Relaxed structures from a DFT study of these cases:
- tricarbonyl(trimethylenemethane)ruthenium adsorbed on a full inhibitor layer of butylamine (bound by BuNH2 → C4H10N* + ½ H2; 5.6 per nm²) on bare TiN(100)
- the reaction [C4H10N]* + Ru(tmm)(CO)3 → [C4H10N]Ru(tmm)(CO)2* + CO (Ru(tmm)(CO)3 = tricarbonyl(trimethylenemethane)ruthenium) at a full inhibitor layer of butylamine (bound by BuNH2 → C4H10N* + ½ H2; 5.6 per nm²) on bare TiN(100)
- the reaction Ru(tmm)(CO)3 → Ru(tmm)(CO)2* + CO* (Ru(tmm)(CO)3 = tricarbonyl(trimethylenemethane)ruthenium) at a full inhibitor layer of butylamine (bound by BuNH2 → C4H10N* + ½ H2; 5.6 per nm²) on bare TiN(100)
- tricarbonyl(trimethylenemethane)ruthenium adsorbed on a full inhibitor layer of butylamine (bound by BuNH2 → C4H10N* + ½ H2; 5.6 per nm²), less one molecule per cell, on bare TiN(100)
- the reaction [C4H10N]* + Ru(tmm)(CO)3 → [C4H10N]Ru(tmm)(CO)2* + CO (Ru(tmm)(CO)3 = tricarbonyl(trimethylenemethane)ruthenium) at a full inhibitor layer of butylamine (bound by BuNH2 → C4H10N* + ½ H2; 5.6 per nm²), less one molecule per cell, on bare TiN(100)

They can include metastable forms and reference structures, such as a clean host or a free molecule. Learned potentials proposed many of the starting structures, and made any amorphous part.

A slab (C43H96N89O3RuTi80), relaxed in r2SCAN+rVV10 with the first 80 atoms held:
312
Lattice="13.3585 0 0 0 13.3585 0 0 0 30" pbc="T T F"
N 0 0 6
N 6.679 0 6
Ti 4.676 0.668 6
Ti 11.355 0.668 6
N 2.672 1.336 6
N 9.351 1.336 6
Ti 0.668 2.004 6
Ti 7.347 2.004 6
N 5.343 2.672 6
N 12.023 2.672 6
Ti 3.34 3.34 6
Ti 10.019 3.34 6
N 1.336 4.008 6
N 8.015 4.008 6
Ti 6.011 4.676 6
Ti 12.691 4.676 6
N 4.008 5.343 6
N 10.687 5.343 6
Ti 2.004 6.011 6
Ti 8.683 6.011 6
N 0 6.679 6
N 6.679 6.679 6
Ti 4.676 7.347 6
Ti 11.355 7.347 6
N 2.672 8.015 6
N 9.351 8.015 6
Ti 0.668 8.683 6
Ti 7.347 8.683 6
N 5.343 9.351 6
N 12.023 9.351 6
Ti 3.34 10.019 6
Ti 10.019 10.019 6
N 1.336 10.687 6
N 8.015 10.687 6
Ti 6.011 11.355 6
Ti 12.691 11.355 6
N 4.008 12.023 6
N 10.687 12.023 6
Ti 2.004 12.691 6
Ti 8.683 12.691 6
Ti 0 0 8.112
Ti 6.679 0 8.112
N 4.676 0.668 8.112
N 11.355 0.668 8.112
Ti 2.672 1.336 8.112
Ti 9.351 1.336 8.112
N 0.668 2.004 8.112
N 7.347 2.004 8.112
Ti 5.343 2.672 8.112
Ti 12.023 2.672 8.112
N 3.34 3.34 8.112
N 10.019 3.34 8.112
Ti 1.336 4.008 8.112
Ti 8.015 4.008 8.112
N 6.011 4.676 8.112
N 12.691 4.676 8.112
Ti 4.008 5.343 8.112
Ti 10.687 5.343 8.112
N 2.004 6.011 8.112
N 8.683 6.011 8.112
Ti 0 6.679 8.112
Ti 6.679 6.679 8.112
N 4.676 7.347 8.112
N 11.355 7.347 8.112
Ti 2.672 8.015 8.112
Ti 9.351 8.015 8.112
N 0.668 8.683 8.112
N 7.347 8.683 8.112
Ti 5.343 9.351 8.112
Ti 12.023 9.351 8.112
N 3.34 10.019 8.112
N 10.019 10.019 8.112
Ti 1.336 10.687 8.112
Ti 8.015 10.687 8.112
N 6.011 11.355 8.112
N 12.691 11.355 8.112
Ti 4.008 12.023 8.112
Ti 10.687 12.023 8.112
N 2.004 12.691 8.112
N 8.683 12.691 8.112
N -0.001 0.001 10.234
Ti 4.681 0.666 10.233
Ti 11.355 0.677 10.232
N 9.349 1.337 10.238
Ti 0.662 2.007 10.23
Ti 7.346 2.006 10.233
N 5.343 2.672 10.238
Ti 3.337 3.329 10.235
Ti 10.015 3.341 10.233
N 1.335 4.007 10.236
Ti 6.007 4.675 10.233
Ti 12.69 4.683 10.236
N 10.686 5.344 10.241
Ti 2.013 6.003 10.225
Ti 8.684 6.011 10.234
N 6.679 6.678 10.236
Ti 4.675 7.343 10.226
Ti 11.347 7.35 10.238
N 2.671 8.014 10.227
Ti 0.654 8.646 10.222
Ti 7.343 8.684 10.232
N 12.022 9.351 10.235
Ti 3.373 10.006 10.213
Ti 10.018 10.01 10.235
N 1.335 10.688 10.247
N 8.015 10.687 10.239
Ti 6.012 11.363 10.231
Ti 12.655 11.367 10.221
N 4.007 12.024 10.231
Ti 2.015 12.73 10.222
Ti 8.687 12.689 10.236
N 6.682 0 10.255
N 2.674 1.341 10.252
N 12.022 2.676 10.255
N 8.013 4.009 10.255
N 4.008 5.339 10.25
N 13.356 6.672 10.256
N 9.349 8.014 10.255
N 5.349 9.351 10.251
N 10.68 12.023 10.257
Ti 13.357 0.003 12.218
Ti 9.348 1.336 12.224
Ti 5.337 2.671 12.223
Ti 1.335 4.001 12.222
Ti 10.687 5.344 12.228
Ti 6.674 6.68 12.22
Ti 2.67 8.009 12.208
Ti 12.026 9.349 12.224
Ti 1.339 10.688 12.224
Ti 8.011 10.684 12.224
Ti 4.005 12.025 12.216
N 4.677 0.666 12.322
N 11.353 0.672 12.339
N 0.673 2.002 12.311
N 7.344 2.005 12.336
N 3.336 3.333 12.339
N 10.017 3.341 12.32
N 5.998 4.677 12.333
N 2.011 6.005 12.306
N 8.678 6.01 12.341
N 4.675 7.35 12.322
N 11.357 7.348 12.33
N 0.676 8.694 12.338
N 7.346 8.682 12.316
N 3.327 10.018 12.312
N 10.015 10.014 12.344
N 6.006 11.351 12.342
N 12.709 11.354 12.341
N 8.683 12.69 12.329
N 12.691 4.681 12.354
N 1.998 12.686 12.352
Ti 6.684 0.006 12.59
Ti 2.671 1.33 12.604
Ti 12.018 2.672 12.58
Ti 8.013 4.013 12.588
Ti 4.001 5.355 12.586
Ti 0.011 6.69 12.58
Ti 9.346 8.019 12.591
Ti 5.331 9.359 12.568
Ti 10.695 12.02 12.574
N 6.734 0.008 14.516
N 2.716 1.3 14.533
N 12.108 2.671 14.503
N 8.04 3.993 14.513
N 3.953 5.426 14.511
N 0.173 6.807 14.514
N 9.342 7.992 14.52
N 5.309 9.327 14.497
N 10.787 12 14.507
H 1.913 7.941 14.648
H 2.609 10.191 14.632
H 1.19 11.279 14.743
H 0.357 3.96 14.758
H 12.481 13.155 14.844
H 4.649 8.688 14.932
H 2.011 0.731 14.996
H 8.427 1.131 14.964
H 11.458 2.099 15.033
H 4.412 2.418 14.977
H 7.329 3.425 14.967
H 3.096 5.099 14.95
H 9.66 5.204 14.984
H 5.669 6.476 15.036
H 8.622 7.43 14.968
H 10.951 9.203 14.997
H 6.9 10.567 14.986
H 10.08 11.478 15.017
H 5.975 12.887 14.992
H 12.836 6.367 15.108
H 13.156 9.359 15.075
C 1.063 7.64 15.285
C 1.992 10.784 15.311
C 13.107 3.263 15.357
C 11.836 12.444 15.388
C 7.747 0.418 15.459
C 3.703 1.748 15.488
C 9.014 4.455 15.471
C 4.935 5.797 15.5
C 10.3 8.466 15.486
C 6.239 9.835 15.474
H 0.453 2.511 15.739
H 2.633 11.578 15.699
H 12.493 11.61 15.695
H 9.69 3.641 15.783
H 5.52 4.925 15.84
H 10.97 7.654 15.824
H 6.901 9.036 15.845
H 8.384 12.928 15.765
H 4.303 0.903 15.863
C 0.402 8.892 15.863
H 11.882 4.846 16.129
H 1.523 7.082 16.115
H 2.649 3.416 16.348
H 5.032 11.402 16.348
H 10.683 0.619 16.354
H 6.611 1.971 16.425
H 7.8 5.958 16.421
H 3.801 7.393 16.399
C 1.381 9.929 16.413
H 9.094 9.997 16.396
C 12.527 4.052 16.525
H 13.06 8.576 16.641
C 11.321 13.135 16.645
C 7.167 1.069 16.71
C 3.108 2.482 16.688
C 8.384 5.077 16.715
C 4.318 6.479 16.718
C 9.657 9.109 16.71
C 5.566 10.5 16.673
H 1.016 5.1 16.798
H 13.064 0.969 17.041
H 2.178 9.428 16.98
H 6.421 0.387 17.14
H 2.291 1.873 17.098
H 11.865 3.398 17.109
H 7.659 4.364 17.13
H 3.537 5.821 17.124
H 8.91 8.414 17.118
H 4.795 9.821 17.064
H 0.862 10.581 17.126
H 10.663 12.438 17.184
H 8.938 2.108 17.349
H 4.911 3.415 17.403
C 0.246 4.638 17.427
H 10.126 6.154 17.367
H 6.093 7.471 17.413
H 11.398 10.167 17.409
H 7.331 11.501 17.386
C 12.427 0.253 17.574
C 8.206 1.407 17.77
C 4.121 2.76 17.79
C 9.397 5.451 17.788
C 5.316 6.81 17.817
C 10.641 9.481 17.812
C 6.555 10.832 17.781
H 13.076 12.766 17.832
H 12.609 6.506 17.887
O 2.787 12.809 17.893
H 8.769 0.501 18.024
H 0.745 3.826 17.966
H 4.617 1.821 18.063
H 9.968 4.559 18.068
H 5.829 5.894 18.13
H 11.183 8.582 18.13
H 7.075 9.913 18.076
C 13.076 5.668 18.415
H 11.228 1.731 18.615
H 4.158 8.396 18.737
H 9.444 11.038 18.74
C 11.887 0.89 18.847
H 7.034 2.907 18.817
H 3.022 4.338 18.805
H 8.193 6.959 18.788
H 5.426 12.409 18.758
C 7.598 1.996 19.036
C 3.504 3.384 19.034
H 0.517 6.073 19.041
C 8.761 6.057 19.032
C 4.662 7.47 19.024
C 9.958 10.114 19.018
C 5.908 11.459 19.006
C 2.495 12.536 18.967
H 12.32 5.235 19.075
H 13.217 10.86 19.266
H 11.3 0.17 19.426
H 9.208 9.438 19.438
H 1.919 9.519 19.398
H 5.138 10.799 19.416
H 6.907 1.289 19.502
H 12.688 1.263 19.487
H 2.738 2.728 19.461
H 8.07 5.353 19.502
H 3.912 6.811 19.471
H 8.366 2.247 19.771
H 4.254 3.566 19.807
H 9.516 6.33 19.774
H 5.395 7.717 19.796
H 10.672 10.349 19.808
H 6.637 11.652 19.796
C 0.006 11.136 20.303
C 2.018 9.813 20.436
Ru 2.01 12.038 20.746
H 12.545 11.661 20.777
H 2.774 9.291 21.01
C 0.871 10.334 21.112
C 1.392 0.398 21.313
C 3.753 12.207 21.518
O 1.007 1.411 21.678
O 4.777 12.29 22.021
C 1.117 10.846 22.424
H 0.315 11.354 22.944
H 1.853 10.353 23.047

A slab (C43H96N89O3RuTi80), relaxed in r2SCAN+rVV10 with the first 80 atoms held:
312
Lattice="13.3585 0 0 0 13.3585 0 0 0 30" pbc="T T F"
N 0 0 6
N 6.679 0 6
Ti 4.676 0.668 6
Ti 11.355 0.668 6
N 2.672 1.336 6
N 9.351 1.336 6
Ti 0.668 2.004 6
Ti 7.347 2.004 6
N 5.343 2.672 6
N 12.023 2.672 6
Ti 3.34 3.34 6
Ti 10.019 3.34 6
N 1.336 4.008 6
N 8.015 4.008 6
Ti 6.011 4.676 6
Ti 12.691 4.676 6
N 4.008 5.343 6
N 10.687 5.343 6
Ti 2.004 6.011 6
Ti 8.683 6.011 6
N 0 6.679 6
N 6.679 6.679 6
Ti 4.676 7.347 6
Ti 11.355 7.347 6
N 2.672 8.015 6
N 9.351 8.015 6
Ti 0.668 8.683 6
Ti 7.347 8.683 6
N 5.343 9.351 6
N 12.023 9.351 6
Ti 3.34 10.019 6
Ti 10.019 10.019 6
N 1.336 10.687 6
N 8.015 10.687 6
Ti 6.011 11.355 6
Ti 12.691 11.355 6
N 4.008 12.023 6
N 10.687 12.023 6
Ti 2.004 12.691 6
Ti 8.683 12.691 6
Ti 0 0 8.112
Ti 6.679 0 8.112
N 4.676 0.668 8.112
N 11.355 0.668 8.112
Ti 2.672 1.336 8.112
Ti 9.351 1.336 8.112
N 0.668 2.004 8.112
N 7.347 2.004 8.112
Ti 5.343 2.672 8.112
Ti 12.023 2.672 8.112
N 3.34 3.34 8.112
N 10.019 3.34 8.112
Ti 1.336 4.008 8.112
Ti 8.015 4.008 8.112
N 6.011 4.676 8.112
N 12.691 4.676 8.112
Ti 4.008 5.343 8.112
Ti 10.687 5.343 8.112
N 2.004 6.011 8.112
N 8.683 6.011 8.112
Ti 0 6.679 8.112
Ti 6.679 6.679 8.112
N 4.676 7.347 8.112
N 11.355 7.347 8.112
Ti 2.672 8.015 8.112
Ti 9.351 8.015 8.112
N 0.668 8.683 8.112
N 7.347 8.683 8.112
Ti 5.343 9.351 8.112
Ti 12.023 9.351 8.112
N 3.34 10.019 8.112
N 10.019 10.019 8.112
Ti 1.336 10.687 8.112
Ti 8.015 10.687 8.112
N 6.011 11.355 8.112
N 12.691 11.355 8.112
Ti 4.008 12.023 8.112
Ti 10.687 12.023 8.112
N 2.004 12.691 8.112
N 8.683 12.691 8.112
Ti 4.668 0.65 10.227
Ti 11.345 0.661 10.23
N 2.666 1.341 10.241
N 9.347 1.339 10.238
Ti 0.651 2.009 10.225
Ti 7.341 2.002 10.23
N 5.341 2.668 10.233
N 12.015 2.673 10.25
Ti 3.339 3.331 10.228
Ti 10.014 3.34 10.233
N 1.338 4.008 10.232
Ti 6.017 4.678 10.237
Ti 12.694 4.688 10.212
N 4.014 5.337 10.249
N 10.687 5.347 10.237
Ti 2.018 6.013 10.231
Ti 8.689 6.018 10.23
N 6.683 6.68 10.234
Ti 4.675 7.346 10.234
Ti 11.362 7.365 10.237
N 2.67 8.011 10.245
N 9.357 8.019 10.247
Ti 7.354 8.686 10.224
N 5.344 9.349 10.24
N 12.03 9.353 10.238
Ti 3.324 10.006 10.246
Ti 10.038 10.022 10.236
N 8.013 10.69 10.23
Ti 5.985 11.359 10.23
N 3.995 12.014 10.238
N 10.685 12.024 10.25
Ti 2.006 12.696 10.238
Ti 8.674 12.697 10.226
N 6.673 13.356 10.242
N 13.355 13.357 10.244
N 8.016 4.01 10.259
N 0.005 6.68 10.254
Ti 0.664 8.667 10.273
N 1.337 10.684 10.29
Ti 12.695 11.344 10.255
Ti 13.336 0.013 12.226
Ti 9.339 1.336 12.218
Ti 5.339 2.655 12.214
Ti 1.347 4.014 12.207
Ti 10.684 5.356 12.217
Ti 6.697 6.69 12.219
Ti 8.006 10.699 12.206
N 4.674 0.664 12.281
N 11.336 0.655 12.341
N 0.645 2.025 12.345
N 7.337 1.986 12.321
N 3.336 3.332 12.326
N 12.697 4.68 12.258
N 2.022 5.985 12.331
N 4.697 7.344 12.298
N 11.354 7.341 12.298
Ti 2.666 7.971 12.27
N 7.36 8.69 12.276
Ti 12.036 9.347 12.283
N 3.362 9.96 12.285
N 10.009 10.04 12.325
N 6.007 11.341 12.328
N 12.697 11.372 12.323
Ti 4.013 12.031 12.303
N 8.66 12.706 12.311
N 1.977 12.765 12.294
N 10.013 3.345 12.368
N 6.017 4.671 12.356
N 8.7 6.034 12.355
N 0.664 8.631 12.368
Ti 6.664 0.008 12.594
Ti 2.658 1.349 12.593
Ti 12.031 2.69 12.566
Ti 8.02 4.009 12.604
Ti 4.044 5.335 12.596
Ti 13.331 6.631 12.646
Ti 9.358 8.016 12.589
Ti 5.354 9.34 12.566
Ti 1.393 10.737 12.584
Ti 10.665 12.036 12.594
C 2.549 11.301 14.293
O 3.625 11.894 14.411
N 2.851 1.367 14.503
N 12.026 2.799 14.486
N 7.941 3.942 14.528
N 4.095 5.445 14.504
N 13.118 6.144 14.512
N 9.409 8.24 14.481
N 5.474 9.204 14.468
O 12.176 9.46 14.511
N 10.609 11.988 14.511
N 6.491 13.301 14.495
H 12.804 5.172 14.556
O 2.607 7.916 14.641
H 9.369 9.238 14.672
H 3.146 0.454 14.842
C 13.194 9.958 14.84
H 5.698 12.75 14.816
H 11.084 2.894 14.851
H 6.995 3.798 14.87
H 3.16 5.466 14.902
H 4.875 8.494 14.879
H 10.696 11.045 14.875
H 7.069 10.445 14.969
H 5.976 6.127 15.109
H 2.715 3.314 15.224
C 2.183 8.84 15.214
H 7.972 1.156 15.279
H 4.337 2.672 15.255
C 3.277 2.395 15.423
H 0.5 3.192 15.434
H 9.764 4.462 15.391
C 6.462 9.645 15.423
H 11.721 0.092 15.536
H 10.009 0.401 15.464
C 5.091 5.624 15.533
C 7.33 0.325 15.598
H 13.334 1.534 15.561
C 12.961 2.569 15.57
C 8.882 3.845 15.618
H 10.116 6.643 15.622
C 10.743 12.95 15.583
H 9.26 2.81 15.738
C 9.459 7.518 15.726
H 7.158 8.829 15.67
Ru 1.394 10.445 15.731
H 0.085 7.739 15.825
H 5.459 4.648 15.899
C 13.192 6.68 15.853
H 8.005 12.859 15.879
H 8.463 7.117 15.985
H 1.779 5.859 16.131
H 1.41 13.24 16.222
H 12.206 6.618 16.339
H 4.222 7.382 16.447
H 5.274 11.079 16.477
H 5.998 1.673 16.621
C 0.802 12.431 16.605
H 13.093 12.586 16.608
C 0.86 5.945 16.716
C 4.585 6.395 16.749
H 10.99 8.668 16.716
C 5.836 10.17 16.709
C 6.542 0.745 16.834
H 9.376 9.352 16.815
C 3.102 1.997 16.882
C 12.303 2.872 16.908
H 11.965 3.917 16.901
H 0.508 4.926 16.888
H 7.926 5.306 16.857
C 9.936 8.408 16.87
C 10.558 12.29 16.945
H 2.059 1.716 17.047
H 11.392 2.266 16.974
C 8.291 4.281 16.953
H 11.221 11.415 16.996
H 9.54 11.887 17.004
H 3.39 12.033 16.984
H 5.779 13.34 17.037
H 3.698 1.099 17.087
H 5.095 9.438 17.052
H 7.409 3.659 17.164
H 3.716 5.868 17.151
C 2.749 11.245 17.358
H 6.455 7.158 17.489
H 7.599 11.135 17.461
C 1.364 11.513 17.543
H 2.885 3.989 17.638
H 4.529 3.391 17.694
H 8.226 1.622 17.822
C 6.841 10.428 17.82
C 3.484 3.098 17.86
H 10.134 4.824 17.901
C 5.615 6.556 17.858
H 1.725 7.545 17.859
C 0.565 10.373 17.857
H 12.846 10.476 17.902
C 1.17 6.619 18.049
H 7.375 9.498 18.046
H 3.219 10.477 17.959
H 11.859 0.186 18.105
H 10.199 0.733 18.05
C 7.427 0.912 18.058
H 0.167 1.589 18.127
C 13.159 2.622 18.139
H 0.691 3.256 18.099
C 9.269 4.188 18.115
H 6.029 5.577 18.117
C 10.822 13.197 18.136
H 9.663 3.169 18.182
C 9.732 7.804 18.249
H 10.332 6.894 18.347
H 8.686 7.489 18.345
H 7.923 13.317 18.27
H 12.657 7.663 18.378
H 0.998 9.587 18.463
H 1.843 5.974 18.625
C 13.29 6.928 18.878
H 4.543 8.151 18.869
H 5.621 11.874 18.879
H 12.688 6.028 19.036
H 6.195 2.345 19.122
C 5.022 7.197 19.105
C 6.196 10.969 19.089
C 6.678 1.38 19.295
C 3.282 2.698 19.316
H 11.116 9.098 19.308
H 9.448 9.663 19.322
C 12.411 2.882 19.441
H 8.283 5.606 19.431
C 10.075 8.77 19.373
H 11.548 2.219 19.538
H 2.231 2.489 19.522
H 12.039 3.908 19.481
C 8.658 4.581 19.452
H 4.258 6.551 19.547
H 5.509 10.238 19.521
H 9.525 12.169 19.54
C 10.559 12.518 19.472
H 5.897 0.668 19.572
H 3.846 1.795 19.555
H 11.208 11.649 19.604
H 7.82 3.929 19.706
H 0.194 7.331 19.859
H 5.784 7.385 19.866
H 6.941 11.215 19.85
H 3.607 3.486 20
H 7.347 1.488 20.152
H 13.053 2.725 20.31
H 9.391 4.511 20.259
H 10.738 13.197 20.308
H 9.933 8.314 20.355

A slab (C36H90N89Ti80), relaxed in r2SCAN+rVV10 with the first 80 atoms held:
295
Lattice="13.3585 0 0 0 13.3585 0 0 0 27.5" pbc="T T F"
N 0 0 6
N 6.679 0 6
Ti 4.676 0.668 6
Ti 11.355 0.668 6
N 2.672 1.336 6
N 9.351 1.336 6
Ti 0.668 2.004 6
Ti 7.347 2.004 6
N 5.343 2.672 6
N 12.023 2.672 6
Ti 3.34 3.34 6
Ti 10.019 3.34 6
N 1.336 4.008 6
N 8.015 4.008 6
Ti 6.011 4.676 6
Ti 12.691 4.676 6
N 4.008 5.343 6
N 10.687 5.343 6
Ti 2.004 6.011 6
Ti 8.683 6.011 6
N 0 6.679 6
N 6.679 6.679 6
Ti 4.676 7.347 6
Ti 11.355 7.347 6
N 2.672 8.015 6
N 9.351 8.015 6
Ti 0.668 8.683 6
Ti 7.347 8.683 6
N 5.343 9.351 6
N 12.023 9.351 6
Ti 3.34 10.019 6
Ti 10.019 10.019 6
N 1.336 10.687 6
N 8.015 10.687 6
Ti 6.011 11.355 6
Ti 12.691 11.355 6
N 4.008 12.023 6
N 10.687 12.023 6
Ti 2.004 12.691 6
Ti 8.683 12.691 6
Ti 0 0 8.112
Ti 6.679 0 8.112
N 4.676 0.668 8.112
N 11.355 0.668 8.112
Ti 2.672 1.336 8.112
Ti 9.351 1.336 8.112
N 0.668 2.004 8.112
N 7.347 2.004 8.112
Ti 5.343 2.672 8.112
Ti 12.023 2.672 8.112
N 3.34 3.34 8.112
N 10.019 3.34 8.112
Ti 1.336 4.008 8.112
Ti 8.015 4.008 8.112
N 6.011 4.676 8.112
N 12.691 4.676 8.112
Ti 4.008 5.343 8.112
Ti 10.687 5.343 8.112
N 2.004 6.011 8.112
N 8.683 6.011 8.112
Ti 0 6.679 8.112
Ti 6.679 6.679 8.112
N 4.676 7.347 8.112
N 11.355 7.347 8.112
Ti 2.672 8.015 8.112
Ti 9.351 8.015 8.112
N 0.668 8.683 8.112
N 7.347 8.683 8.112
Ti 5.343 9.351 8.112
Ti 12.023 9.351 8.112
N 3.34 10.019 8.112
N 10.019 10.019 8.112
Ti 1.336 10.687 8.112
Ti 8.015 10.687 8.112
N 6.011 11.355 8.112
N 12.691 11.355 8.112
Ti 4.008 12.023 8.112
Ti 10.687 12.023 8.112
N 2.004 12.691 8.112
N 8.683 12.691 8.112
N 0 -0.001 10.239
Ti 4.68 0.668 10.239
Ti 11.363 0.689 10.234
N 9.353 1.335 10.242
Ti 0.669 2 10.232
Ti 7.35 1.999 10.226
N 5.346 2.671 10.237
Ti 3.342 3.342 10.232
Ti 10.006 3.341 10.228
N 1.338 4.006 10.237
N 8.018 4.01 10.246
Ti 6.024 4.671 10.221
Ti 12.69 4.669 10.224
N 10.686 5.343 10.231
Ti 1.999 6.014 10.243
Ti 8.688 6.025 10.216
N 6.678 6.68 10.232
Ti 4.666 7.331 10.24
Ti 11.362 7.348 10.225
N 2.673 8.013 10.237
N 9.349 8.016 10.247
Ti 0.661 8.646 10.211
Ti 7.329 8.692 10.226
N 12.021 9.352 10.234
Ti 3.379 10.002 10.229
Ti 10.008 10 10.234
N 8.014 10.689 10.24
Ti 6.011 11.363 10.234
Ti 12.644 11.368 10.232
N 4.007 12.022 10.239
Ti 2.017 12.727 10.214
Ti 8.693 12.688 10.244
N 2.677 1.342 10.258
N 12.022 2.675 10.254
N 4.006 5.34 10.257
N -0.001 6.67 10.25
N 5.344 9.346 10.256
N 1.335 10.688 10.251
N 10.678 12.025 10.261
N 6.683 13.357 10.255
Ti 0.007 0.002 12.219
Ti 9.353 1.347 12.227
Ti 5.358 2.671 12.224
Ti 1.33 4.006 12.223
Ti 10.683 5.344 12.205
Ti 6.685 6.682 12.209
Ti 2.67 8.012 12.232
Ti 12.019 9.343 12.218
Ti 1.33 10.688 12.215
Ti 8.007 10.68 12.226
Ti 4.004 12.02 12.224
N 11.372 0.706 12.336
N 0.679 1.993 12.328
N 7.357 2.002 12.289
N 3.347 3.349 12.325
N 9.995 3.353 12.349
N 6.031 4.679 12.301
N 12.683 4.671 12.295
N 8.695 6.029 12.303
N 11.37 7.338 12.321
N 0.67 8.694 12.299
N 7.339 8.683 12.304
N 10.009 9.986 12.339
N 6.008 11.351 12.307
N 1.998 12.67 12.333
N 4.672 0.668 12.369
N 1.978 6.016 12.352
N 4.673 7.324 12.356
N 3.338 10.021 12.379
N 12.696 11.351 12.387
N 8.68 12.694 12.384
Ti 6.692 0.008 12.587
Ti 2.681 1.343 12.589
Ti 12.026 2.679 12.601
Ti 8.006 4.014 12.577
Ti 4.019 5.322 12.582
Ti 13.345 6.679 12.594
Ti 9.342 8.002 12.576
Ti 5.341 9.354 12.601
Ti 10.706 12.02 12.57
N 6.628 0.059 14.509
N 2.584 1.345 14.522
N 12.156 2.947 14.509
N 7.765 4.077 14.482
N 4.049 5.137 14.509
N 13.22 6.732 14.528
N 9.233 7.867 14.501
N 5.541 9.361 14.52
N 10.702 12.036 14.492
H 0.907 9.129 14.598
H 12.24 3.939 14.73
H 6.838 4.387 14.766
H 6.255 8.711 14.844
H 5.682 0.078 14.875
H 1.634 1.198 14.85
H 3.525 4.347 14.879
H 9.07 6.941 14.887
H 12.314 7 14.91
H 9.8 12.25 14.904
H 2.577 8.805 15.048
H 1.806 6.308 15.098
H 8.557 9.74 15.165
H 4.392 10.939 15.231
H 9.483 3.217 15.269
H 5.566 6.364 15.26
H 12.623 12.164 15.323
H 8.473 0.556 15.363
H 12.485 1.098 15.402
H 4.399 1.864 15.412
C 9.174 8.894 15.52
C 1.584 9.062 15.454
H 11.88 10.587 15.48
H 2.016 11.202 15.494
C 11.655 11.672 15.512
C 3.506 1.259 15.63
C 12.602 2.165 15.637
C 8.513 3.591 15.617
C 4.588 5.959 15.57
C 0.866 6.62 15.568
C 5.248 10.327 15.552
C 7.581 13.306 15.585
H 10.17 9.328 15.706
H 6.087 11.032 15.684
H 7.945 12.264 15.692
H 3.869 0.222 15.776
H 0.316 2.339 15.823
H 3.964 6.85 15.75
H 7.993 2.737 16.078
C 1.645 10.411 16.156
H 0.602 5.829 16.289
C 1.09 7.926 16.341
H 9.619 5.247 16.476
H 0.651 10.703 16.492
H 7.877 5.366 16.647
H 5.44 4.36 16.736
C 8.717 4.662 16.698
H 7.633 7.919 16.65
H 6.617 1.399 16.837
H 2.493 2.735 16.816
H 0.144 8.226 16.814
C 8.609 8.387 16.839
H 4.024 9.08 16.803
C 6.992 0.372 16.923
C 2.877 1.713 16.942
H 10.843 2.074 16.879
C 11.857 2.488 16.931
C 4.743 5.198 16.881
C 4.929 9.688 16.9
C 11.142 12.032 16.9
H 11.738 3.578 16.999
H 2.291 10.383 17.035
H 10.13 11.621 16.992
H 11.028 13.12 16.964
H 1.999 1.081 17.136
H 3.773 4.747 17.135
H 6.113 13.105 17.121
H 9.257 7.589 17.221
H 1.802 7.744 17.158
H 5.733 8.989 17.156
H 7.813 10.269 17.492
H 4.117 11.52 17.689
H 6.187 6.498 17.799
H 8.826 0.915 17.902
C 8.467 9.481 17.886
H 4.657 2.328 17.98
C 5.208 6.068 18.04
H 9.445 9.945 18.044
H 12.114 10.442 17.974
C 4.766 10.702 18.027
H 12.992 11.956 18.006
C 7.961 0.268 18.091
H 12.737 0.907 18.1
C 3.806 1.658 18.145
C 8.792 4.09 18.107
H 4.522 6.916 18.148
C 11.984 11.528 18.063
H 8.355 12.605 18.146
H 4.226 0.65 18.236
C 12.578 1.989 18.177
H 0.218 2.438 18.208
H 9.577 3.332 18.157
H 5.738 11.159 18.244
H 7.853 3.562 18.314
H 9.984 5.665 19
H 6.975 8.466 19.093
H 3.198 9.672 19.116
C 9.034 5.15 19.17
H 8.245 5.906 19.155
C 7.932 8.978 19.22
H 5.969 4.454 19.276
C 4.193 10.087 19.297
C 7.318 0.637 19.421
H 6.924 1.657 19.398
C 3.098 2.033 19.439
H 2.664 3.035 19.372
C 5.29 5.307 19.356
C 11.365 11.863 19.415
H 10.842 1.863 19.48
C 11.838 2.314 19.467
H 10.382 11.398 19.522
H 11.229 12.94 19.525
H 11.707 3.393 19.58
H 4.309 4.92 19.643
H 6.483 13.328 19.649
H 2.282 1.338 19.653
H 8.625 8.269 19.676
H 4.826 9.271 19.657
H 7.779 9.798 19.925
H 4.109 10.822 20.1
H 8.032 0.574 20.245
H 9.064 4.717 20.172
H 5.649 5.942 20.168
H 11.99 11.519 20.241
H 12.379 1.95 20.343
H 3.781 2.023 20.291
